Relaxed structures from a DFT study of HO2 adsorbed on bare Cu(111)

They can include metastable forms and reference structures, such as a clean host or a free molecule. Learned potentials proposed many of the starting structures, and made any amorphous part.

A slab (Cu64HO2), relaxed in r2SCAN+rVV10 with the first 32 atoms held:
67
Lattice="10.07 0 0 -5.035 8.7209 0 0 0 23" pbc="T T F"
Cu 0 1.454 5
Cu 2.518 1.454 5
Cu 5.035 1.454 5
Cu 7.553 1.454 5
Cu -1.259 3.634 5
Cu 1.259 3.634 5
Cu 3.776 3.634 5
Cu 6.294 3.634 5
Cu -2.518 5.814 5
Cu 0 5.814 5
Cu 2.518 5.814 5
Cu 5.035 5.814 5
Cu -3.776 7.994 5
Cu -1.259 7.994 5
Cu 1.259 7.994 5
Cu 3.776 7.994 5
Cu 1.259 0.727 7.056
Cu 3.776 0.727 7.056
Cu 6.294 0.727 7.056
Cu 8.811 0.727 7.056
Cu 0 2.907 7.056
Cu 2.518 2.907 7.056
Cu 5.035 2.907 7.056
Cu 7.553 2.907 7.056
Cu -1.259 5.087 7.056
Cu 1.259 5.087 7.056
Cu 3.776 5.087 7.056
Cu 6.294 5.087 7.056
Cu -2.518 7.267 7.056
Cu 0 7.267 7.056
Cu 2.518 7.267 7.056
Cu 5.035 7.267 7.056
Cu 2.506 0 9.099
Cu 5.01 0.009 9.109
Cu 7.52 0.002 9.102
Cu 10.051 0.018 9.069
Cu 1.235 2.215 9.111
Cu 3.766 2.18 9.105
Cu 6.256 2.188 9.112
Cu 8.783 2.191 9.079
Cu -0.017 4.386 9.104
Cu 2.481 4.378 9.104
Cu 5.013 4.377 9.086
Cu 7.53 4.375 9.076
Cu 3.738 6.545 9.117
Cu -1.274 6.554 9.127
Cu 1.236 6.557 9.129
Cu 6.268 6.558 9.08
Cu -0.041 1.457 11.112
Cu 2.46 1.472 11.098
Cu 7.555 1.496 11.107
Cu -1.327 3.635 11.089
Cu 3.776 3.648 11.079
Cu 6.262 3.667 11.114
Cu -2.591 5.823 11.105
Cu 5.023 5.835 11.121
Cu -3.826 8.009 11.109
Cu 3.776 8.031 11.107
Cu 5.012 1.53 11.246
Cu 1.22 3.58 11.18
Cu -0.121 5.828 11.161
Cu 2.574 5.875 11.172
Cu -1.364 7.989 11.226
Cu 1.284 8.038 11.18
O -0.036 8.71 12.332
O 1.238 5.133 12.453
H 1.235 5.16 13.414

A slab (Cu64HO2), relaxed in rev-vdW-DF2 with the first 32 atoms held:
67
Lattice="10.204 0 0 -5.102 8.8369 0 0 0 23.3059" pbc="T T F"
Cu 0 1.473 5.066
Cu 2.551 1.473 5.066
Cu 5.102 1.473 5.066
Cu 7.653 1.473 5.066
Cu -1.276 3.682 5.066
Cu 1.276 3.682 5.066
Cu 3.826 3.682 5.066
Cu 6.378 3.682 5.066
Cu -2.551 5.891 5.066
Cu 0 5.891 5.066
Cu 2.551 5.891 5.066
Cu 5.102 5.891 5.066
Cu -3.826 8.1 5.066
Cu -1.276 8.1 5.066
Cu 1.276 8.1 5.066
Cu 3.826 8.1 5.066
Cu 1.276 0.737 7.15
Cu 3.826 0.737 7.15
Cu 6.378 0.737 7.15
Cu 8.928 0.737 7.15
Cu 0 2.946 7.15
Cu 2.551 2.946 7.15
Cu 5.102 2.946 7.15
Cu 7.653 2.946 7.15
Cu -1.276 5.155 7.15
Cu 1.276 5.155 7.15
Cu 3.826 5.155 7.15
Cu 6.378 5.155 7.15
Cu -2.551 7.364 7.15
Cu 0 7.364 7.15
Cu 2.552 7.364 7.15
Cu 5.102 7.364 7.15
Cu 2.515 0.018 9.201
Cu 5.071 0.013 9.207
Cu 7.626 0.017 9.211
Cu 10.176 0.018 9.202
Cu 1.242 2.249 9.239
Cu 3.797 2.221 9.206
Cu 6.349 2.227 9.216
Cu 8.9 2.224 9.209
Cu -0.018 4.444 9.246
Cu 2.524 4.436 9.23
Cu 5.077 4.439 9.206
Cu 7.625 4.44 9.204
Cu -1.294 6.639 9.228
Cu 3.777 6.639 9.24
Cu 6.345 6.652 9.201
Cu 1.245 6.63 9.251
Cu -1.338 3.684 11.243
Cu 3.854 3.667 11.241
Cu 1.245 8.153 11.247
Cu -0.042 1.485 11.267
Cu 2.527 1.477 11.264
Cu 5.077 1.486 11.275
Cu 7.62 1.494 11.281
Cu 1.255 3.646 11.329
Cu 6.354 3.698 11.277
Cu -2.622 5.914 11.262
Cu 2.582 5.933 11.332
Cu 5.092 5.912 11.263
Cu -0.134 5.963 11.325
Cu -3.868 8.127 11.269
Cu 3.801 8.137 11.266
Cu -1.332 8.152 11.26
O 1.802 4.864 12.803
O 0.549 5.673 13.299
H 0.076 4.967 13.792

A slab (Cu64HO2), relaxed in vdW-DF2 with the first 32 atoms held:
67
Lattice="10.6168 0 0 -5.3084 9.1944 0 0 0 24.2489" pbc="T T F"
Cu 0 1.533 5.271
Cu 2.655 1.533 5.271
Cu 5.308 1.533 5.271
Cu 7.963 1.533 5.271
Cu -1.327 3.831 5.271
Cu 1.327 3.831 5.271
Cu 3.981 3.831 5.271
Cu 6.636 3.831 5.271
Cu -2.655 6.13 5.271
Cu 0 6.13 5.271
Cu 2.655 6.13 5.271
Cu 5.308 6.13 5.271
Cu -3.981 8.428 5.271
Cu -1.327 8.428 5.271
Cu 1.327 8.428 5.271
Cu 3.981 8.428 5.271
Cu 1.327 0.766 7.439
Cu 3.981 0.766 7.439
Cu 6.636 0.766 7.439
Cu 9.289 0.766 7.439
Cu 0 3.065 7.439
Cu 2.655 3.065 7.439
Cu 5.308 3.065 7.439
Cu 7.963 3.065 7.439
Cu -1.327 5.363 7.439
Cu 1.327 5.363 7.439
Cu 3.981 5.363 7.439
Cu 6.636 5.363 7.439
Cu -2.655 7.662 7.439
Cu 0 7.662 7.439
Cu 2.655 7.662 7.439
Cu 5.308 7.662 7.439
Cu -0.002 0.014 9.546
Cu 1.31 2.329 9.589
Cu 3.964 2.33 9.598
Cu 6.631 2.303 9.568
Cu 9.282 2.296 9.555
Cu 0.01 4.612 9.633
Cu 2.641 4.609 9.585
Cu 5.272 4.595 9.612
Cu 7.957 4.602 9.562
Cu -1.311 6.903 9.608
Cu 1.32 6.89 9.649
Cu 3.958 6.907 9.591
Cu 6.626 6.905 9.554
Cu -2.636 9.192 9.594
Cu -0.008 9.175 9.61
Cu 2.619 9.19 9.609
Cu -0.04 1.529 11.709
Cu 2.607 1.51 11.693
Cu 5.318 1.585 11.672
Cu 7.963 1.571 11.729
Cu -1.385 3.786 11.711
Cu 6.627 3.83 11.727
Cu -2.719 6.094 11.681
Cu 5.36 6.182 11.706
Cu -4.024 8.449 11.718
Cu 4.018 8.477 11.705
Cu -0.115 5.978 11.784
Cu 2.759 6.259 11.817
Cu -1.469 8.505 11.807
Cu 1.451 8.541 11.805
Cu 1.212 3.721 11.913
Cu 4.046 3.787 11.906
O 2.598 4.659 12.865
O 0.017 7.635 12.998
H 0.038 7.597 13.968

A slab (Cu64HO2), relaxed in RPBE with the first 32 atoms held:
67
Lattice="10.3882 0 0 -5.1941 8.9965 0 0 0 23.7268" pbc="T T F"
Cu 0 1.5 5.158
Cu 2.598 1.5 5.158
Cu 5.194 1.5 5.158
Cu 7.792 1.5 5.158
Cu -1.299 3.749 5.158
Cu 1.299 3.749 5.158
Cu 3.895 3.749 5.158
Cu 6.493 3.749 5.158
Cu -2.598 5.998 5.158
Cu 0 5.998 5.158
Cu 2.598 5.998 5.158
Cu 5.194 5.998 5.158
Cu -3.895 8.247 5.158
Cu -1.299 8.247 5.158
Cu 1.299 8.247 5.158
Cu 3.895 8.247 5.158
Cu 1.299 0.75 7.279
Cu 3.895 0.75 7.279
Cu 6.493 0.75 7.279
Cu 9.089 0.75 7.279
Cu 0 2.999 7.279
Cu 2.598 2.999 7.279
Cu 5.194 2.999 7.279
Cu 7.792 2.999 7.279
Cu -1.299 5.248 7.279
Cu 1.299 5.248 7.279
Cu 3.895 5.248 7.279
Cu 6.493 5.248 7.279
Cu -2.598 7.497 7.279
Cu 0 7.497 7.279
Cu 2.598 7.497 7.279
Cu 5.194 7.497 7.279
Cu 2.559 0.019 9.364
Cu 5.162 0.013 9.368
Cu 7.763 0.017 9.373
Cu 10.358 0.018 9.366
Cu 1.264 2.294 9.407
Cu 3.865 2.26 9.367
Cu 6.463 2.267 9.378
Cu 9.06 2.264 9.371
Cu -0.018 4.524 9.413
Cu 2.567 4.516 9.397
Cu 5.169 4.52 9.368
Cu 7.762 4.52 9.366
Cu 1.268 6.749 9.418
Cu -1.317 6.758 9.392
Cu 3.84 6.755 9.41
Cu 6.458 6.772 9.364
Cu -1.364 3.749 11.437
Cu 3.928 3.73 11.429
Cu 1.266 8.302 11.441
Cu -0.043 1.513 11.462
Cu 2.572 1.505 11.457
Cu 5.168 1.512 11.469
Cu 7.757 1.52 11.475
Cu 1.277 3.722 11.54
Cu 6.469 3.765 11.47
Cu -2.669 6.021 11.456
Cu 2.618 6.032 11.546
Cu 5.181 6.018 11.457
Cu -0.135 6.067 11.526
Cu -3.939 8.273 11.463
Cu -1.356 8.297 11.454
Cu 3.867 8.281 11.461
O 1.826 4.954 13.068
O 0.597 5.742 13.597
H 0.134 5.025 14.074

The free adsorbate (HO2, net moment 1 μB), relaxed in rev-vdW-DF2:
3
HO2
O -0.167 0.446 0.06
O 1.011 -0.172 -0.064
H -0.844 -0.273 0.004

The free adsorbate (HO2, net moment 1 μB), relaxed in vdW-DF2:
3
HO2
O -0.181 0.452 0.061
O 1.026 -0.179 -0.066
H -0.845 -0.273 0.005

The free adsorbate (HO2, net moment 1 μB), relaxed in RPBE:
3
HO2
O -0.17 0.447 0.06
O 1.014 -0.174 -0.065
H -0.843 -0.273 0.004

A slab (Cu64HO2), relaxed in rev-vdW-DF2 with the first 32 atoms held:
67
Lattice="10.204 0 0 -5.102 8.8369 0 0 0 23.3059" pbc="T T F"
Cu 0 1.473 5.066
Cu 2.551 1.473 5.066
Cu 5.102 1.473 5.066
Cu 7.653 1.473 5.066
Cu -1.276 3.682 5.066
Cu 1.276 3.682 5.066
Cu 3.826 3.682 5.066
Cu 6.378 3.682 5.066
Cu -2.551 5.891 5.066
Cu 0 5.891 5.066
Cu 2.551 5.891 5.066
Cu 5.102 5.891 5.066
Cu -3.826 8.1 5.066
Cu -1.276 8.1 5.066
Cu 1.276 8.1 5.066
Cu 3.826 8.1 5.066
Cu 1.276 0.737 7.15
Cu 3.826 0.737 7.15
Cu 6.378 0.737 7.15
Cu 8.928 0.737 7.15
Cu 0 2.946 7.15
Cu 2.551 2.946 7.15
Cu 5.102 2.946 7.15
Cu 7.653 2.946 7.15
Cu -1.276 5.155 7.15
Cu 1.276 5.155 7.15
Cu 3.826 5.155 7.15
Cu 6.378 5.155 7.15
Cu -2.551 7.364 7.15
Cu 0 7.364 7.15
Cu 2.552 7.364 7.15
Cu 5.102 7.364 7.15
Cu 5.08 0.007 9.228
Cu 7.623 0 9.221
Cu 10.189 0.016 9.187
Cu 1.254 2.243 9.228
Cu 3.82 2.205 9.223
Cu 6.341 2.214 9.231
Cu 8.904 2.218 9.196
Cu -0.013 4.443 9.223
Cu 2.517 4.435 9.224
Cu 5.083 4.434 9.203
Cu 7.633 4.431 9.194
Cu -1.287 6.64 9.246
Cu 3.791 6.63 9.235
Cu 6.354 6.643 9.197
Cu -2.558 8.834 9.218
Cu 1.255 6.642 9.25
Cu 2.496 1.489 11.243
Cu -1.341 3.68 11.233
Cu 3.832 3.693 11.223
Cu -0.037 1.472 11.259
Cu 7.662 1.516 11.253
Cu 1.24 3.616 11.324
Cu 6.35 3.712 11.262
Cu -2.622 5.898 11.251
Cu -0.128 5.905 11.305
Cu 5.096 5.91 11.269
Cu 2.621 5.957 11.316
Cu -3.872 8.113 11.256
Cu 1.31 8.143 11.326
Cu 3.833 8.136 11.254
Cu 5.083 1.552 11.401
Cu -1.383 8.092 11.378
O -0.031 8.823 12.478
O 1.258 5.201 12.588
H 1.254 5.228 13.561

A slab (Cu64HO2), relaxed in vdW-DF2 with the first 32 atoms held:
67
Lattice="10.6168 0 0 -5.3084 9.1944 0 0 0 24.2489" pbc="T T F"
Cu 0 1.533 5.271
Cu 2.655 1.533 5.271
Cu 5.308 1.533 5.271
Cu 7.963 1.533 5.271
Cu -1.327 3.831 5.271
Cu 1.327 3.831 5.271
Cu 3.981 3.831 5.271
Cu 6.636 3.831 5.271
Cu -2.655 6.13 5.271
Cu 0 6.13 5.271
Cu 2.655 6.13 5.271
Cu 5.308 6.13 5.271
Cu -3.981 8.428 5.271
Cu -1.327 8.428 5.271
Cu 1.327 8.428 5.271
Cu 3.981 8.428 5.271
Cu 1.327 0.766 7.439
Cu 3.981 0.766 7.439
Cu 6.636 0.766 7.439
Cu 9.289 0.766 7.439
Cu 0 3.065 7.439
Cu 2.655 3.065 7.439
Cu 5.308 3.065 7.439
Cu 7.963 3.065 7.439
Cu -1.327 5.363 7.439
Cu 1.327 5.363 7.439
Cu 3.981 5.363 7.439
Cu 6.636 5.363 7.439
Cu -2.655 7.662 7.439
Cu 0 7.662 7.439
Cu 2.655 7.662 7.439
Cu 5.308 7.662 7.439
Cu 0.002 0.012 9.544
Cu 1.317 2.337 9.598
Cu 3.99 2.277 9.601
Cu 6.603 2.288 9.612
Cu 9.277 2.301 9.555
Cu 0.001 4.62 9.603
Cu 2.623 4.611 9.609
Cu 5.299 4.607 9.567
Cu 7.949 4.604 9.56
Cu -1.322 6.905 9.63
Cu 1.312 6.904 9.648
Cu 3.947 6.888 9.608
Cu 6.618 6.907 9.556
Cu -2.641 9.18 9.594
Cu -0.008 9.19 9.584
Cu 2.632 9.187 9.595
Cu -0.025 1.514 11.715
Cu 2.6 1.537 11.693
Cu 8.002 1.583 11.706
Cu -1.401 3.812 11.678
Cu 4.01 3.832 11.671
Cu 6.614 3.857 11.723
Cu -2.744 6.126 11.706
Cu 5.32 6.139 11.727
Cu -4.025 8.43 11.714
Cu 4.018 8.468 11.706
Cu 1.294 3.698 11.81
Cu -0.204 6.125 11.785
Cu 2.794 6.227 11.802
Cu 1.437 8.481 11.803
Cu 5.305 1.664 11.942
Cu -1.494 8.38 11.91
O -0.021 9.161 12.869
O 1.316 5.415 12.997
H 1.306 5.438 13.968

A slab (Cu64HO2), relaxed in RPBE with the first 32 atoms held:
67
Lattice="10.3882 0 0 -5.1941 8.9965 0 0 0 23.7268" pbc="T T F"
Cu 0 1.5 5.158
Cu 2.598 1.5 5.158
Cu 5.194 1.5 5.158
Cu 7.792 1.5 5.158
Cu -1.299 3.749 5.158
Cu 1.299 3.749 5.158
Cu 3.895 3.749 5.158
Cu 6.493 3.749 5.158
Cu -2.598 5.998 5.158
Cu 0 5.998 5.158
Cu 2.598 5.998 5.158
Cu 5.194 5.998 5.158
Cu -3.895 8.247 5.158
Cu -1.299 8.247 5.158
Cu 1.299 8.247 5.158
Cu 3.895 8.247 5.158
Cu 1.299 0.75 7.279
Cu 3.895 0.75 7.279
Cu 6.493 0.75 7.279
Cu 9.089 0.75 7.279
Cu 0 2.999 7.279
Cu 2.598 2.999 7.279
Cu 5.194 2.999 7.279
Cu 7.792 2.999 7.279
Cu -1.299 5.248 7.279
Cu 1.299 5.248 7.279
Cu 3.895 5.248 7.279
Cu 6.493 5.248 7.279
Cu -2.598 7.497 7.279
Cu 0 7.497 7.279
Cu 2.598 7.497 7.279
Cu 5.194 7.497 7.279
Cu 5.172 0.007 9.386
Cu 7.759 0 9.388
Cu 10.373 0.015 9.35
Cu 3.89 2.244 9.388
Cu 1.277 2.286 9.393
Cu 6.455 2.254 9.397
Cu 9.065 2.257 9.357
Cu -0.013 4.524 9.389
Cu 2.561 4.516 9.392
Cu 5.175 4.514 9.366
Cu 7.771 4.512 9.357
Cu 3.857 6.748 9.402
Cu -1.308 6.76 9.416
Cu 1.278 6.763 9.421
Cu 6.469 6.763 9.36
Cu -2.602 8.992 9.384
Cu 2.537 1.518 11.436
Cu 7.805 1.545 11.447
Cu -1.369 3.744 11.426
Cu 3.907 3.757 11.417
Cu -2.668 6.007 11.446
Cu 3.901 8.282 11.448
Cu -0.037 1.498 11.453
Cu 1.262 3.682 11.529
Cu 6.464 3.779 11.456
Cu -0.129 6.002 11.509
Cu 5.188 6.017 11.463
Cu 2.666 6.065 11.524
Cu -3.938 8.259 11.45
Cu 1.326 8.301 11.532
Cu 5.175 1.576 11.606
Cu -1.398 8.241 11.586
O -0.033 8.99 12.697
O 1.282 5.292 12.823
H 1.271 5.321 13.794
